Relaxed point defects in Ba2SrIr (Immm)

Each is one defect in a periodic cell, named by the atoms that it adds and removes. Nearby atoms may have rearranged, and its site needn't be the most stable one. Unless it was free, the lattice is the bulk crystal's, which may come from another functional.

One Ir vacancy (Ba24Ir11Sr12, net moment 3.7 μB), relaxed in r2SCAN+rVV10:
47
Lattice="0 -12.0222 0 0 -12.0222 13.3656 -13.5161 -24.0445 0" pbc="T T T"
Sr -13.512 -30.056 0
Ir -9.003 -27.051 0
Sr -8.99 -24.044 0
Ir -9.003 -21.038 0
Sr -9.015 -18.033 0
Sr -4.505 -18.033 0
Ir -4.505 -15.033 0
Sr -4.505 -12.022 0
Sr -0.021 -12.022 0
Ir -4.505 -9.012 0
Ir -0.008 -9.016 0
Ir -0.008 -3.006 0
Ba -11.263 -33.073 1.985
Ba -11.263 -27.038 1.985
Ba -6.752 -21.028 1.985
Ba -6.752 -15.038 1.985
Ba -2.259 -15.038 1.985
Ba -2.259 -9.006 1.985
Ba -8.872 -24.044 4.588
Ba -0.139 -12.022 4.588
Ba -8.998 -30.056 4.671
Ba -4.505 -24.044 4.681
Ba -4.505 -18.033 4.691
Ba -0.013 -6.011 4.671
Sr -11.263 -32.966 6.683
Ir -11.263 -30.056 6.683
Ir -6.769 -30.056 6.683
Sr -11.263 -27.145 6.683
Sr -6.766 -27.062 6.683
Ir -6.872 -24.044 6.683
Sr -6.766 -21.027 6.683
Sr -2.244 -21.027 6.683
Ir -2.242 -18.033 6.683
Sr -2.244 -15.039 6.683
Ir -2.139 -12.022 6.683
Ba -8.998 -30.056 8.694
Ba -4.505 -24.044 8.684
Ba -4.505 -18.033 8.674
Ba -0.013 -18.033 8.694
Ba -8.872 -24.044 8.778
Ba -0.139 -12.022 8.778
Ba -11.263 -39.061 11.38
Ba -11.263 -33.073 11.38
Ba -6.752 -33.051 11.381
Ba -6.752 -27.061 11.381
Ba -2.259 -21.028 11.381
Ba -2.259 -15.038 11.381

One Ba vacancy (Ba23Ir12Sr12, net moment 0.1 μB), relaxed in r2SCAN+rVV10:
47
Lattice="0 -12.0222 0 0 -12.0222 13.3656 -13.5161 -24.0445 0" pbc="T T T"
Ba -11.31 -33.153 1.931
Ba -11.31 -26.958 1.931
Ba -6.758 -21.053 1.941
Ba -6.758 -15.013 1.941
Ba -2.206 -14.936 1.931
Ba -2.206 -9.108 1.931
Ba -9.02 -30.056 4.602
Ba -4.496 -18.033 4.602
Ba 0 -6.011 4.615
Ba -9.027 -24.044 4.67
Ba -4.49 -24.044 4.67
Ir -6.758 -24.044 6.513
Sr -11.288 -33.102 6.581
Ir -11.254 -30.056 6.593
Sr -11.288 -27.009 6.581
Sr -6.758 -27.049 6.602
Sr -2.228 -21.08 6.581
Sr -6.758 -21.04 6.602
Ir -6.758 -18.033 6.592
Ir -2.263 -18.033 6.593
Sr -2.228 -14.987 6.581
Ir -11.059 -36.067 6.888
Ir -2.457 -12.022 6.888
Ba 0 -12.022 8.459
Ba -9.01 -30.056 8.578
Ba -4.506 -18.033 8.578
Ba 0 -18.033 8.571
Ba -8.95 -24.044 8.692
Ba -4.566 -24.044 8.692
Ba -11.26 -39.072 11.284
Ba -11.26 -33.062 11.284
Ba -2.256 -21.04 11.284
Ba -2.256 -15.027 11.284
Ba -6.758 -32.989 11.353
Ba -6.758 -27.122 11.353
Sr 0 -12.022 13.188
Ir -9.026 -39.067 13.32
Sr -8.983 -36.067 13.282
Ir -9.026 -33.066 13.32
Ir -4.49 -27.045 13.32
Sr -4.533 -24.044 13.282
Ir -4.49 -21.044 13.32
Ir 0 -21.039 13.271
Sr 0 -18.033 13.323
Ir 0 -15.027 13.271
Sr -9.058 -30.056 13.35
Sr -4.459 -30.056 13.35

One Sr vacancy (Ba24Ir12Sr11, net moment 0.2 μB), relaxed in r2SCAN+rVV10:
47
Lattice="0 -12.0222 0 0 -12.0222 13.3656 -13.5161 -24.0445 0" pbc="T T T"
Ir -9.025 -27.035 0
Sr -8.896 -24.044 0
Ir -9.025 -21.054 0
Sr -9.098 -18.033 0
Sr -4.418 -18.033 0
Ir -4.491 -15.012 0
Sr -4.621 -12.022 0
Ir -4.491 -9.032 0
Ir 0 -8.866 0
Sr 0 -6.011 0
Ir 0 -3.156 0
Ba -11.312 -33.197 1.948
Ba -11.312 -26.914 1.948
Ba -2.204 -14.892 1.948
Ba -2.204 -9.153 1.948
Ba -6.758 -20.991 1.992
Ba -6.758 -15.075 1.992
Ba -9.025 -30.056 4.69
Ba -8.991 -24.044 4.69
Ba -4.525 -24.044 4.69
Ba -4.492 -18.033 4.69
Ba 0 -12.022 4.716
Ba 0 -6.011 4.674
Ir -11.272 -36.067 6.683
Sr -11.266 -33.061 6.683
Ir -11.271 -30.056 6.683
Sr -6.758 -27.055 6.683
Sr -11.266 -27.05 6.683
Ir -6.758 -24.044 6.683
Sr -6.758 -21.034 6.683
Sr -2.25 -21.039 6.683
Ir -6.758 -18.033 6.683
Ir -2.245 -18.033 6.683
Sr -2.25 -15.028 6.683
Ir -2.244 -12.022 6.683
Ba 0 -12.022 8.65
Ba -9.025 -30.056 8.675
Ba -8.991 -24.044 8.675
Ba -4.525 -24.044 8.675
Ba -4.492 -18.033 8.675
Ba 0 -18.033 8.692
Ba -11.312 -38.936 11.418
Ba -11.312 -33.197 11.418
Ba -6.758 -33.014 11.373
Ba -6.758 -27.098 11.373
Ba -2.204 -21.175 11.418
Ba -2.204 -14.892 11.418
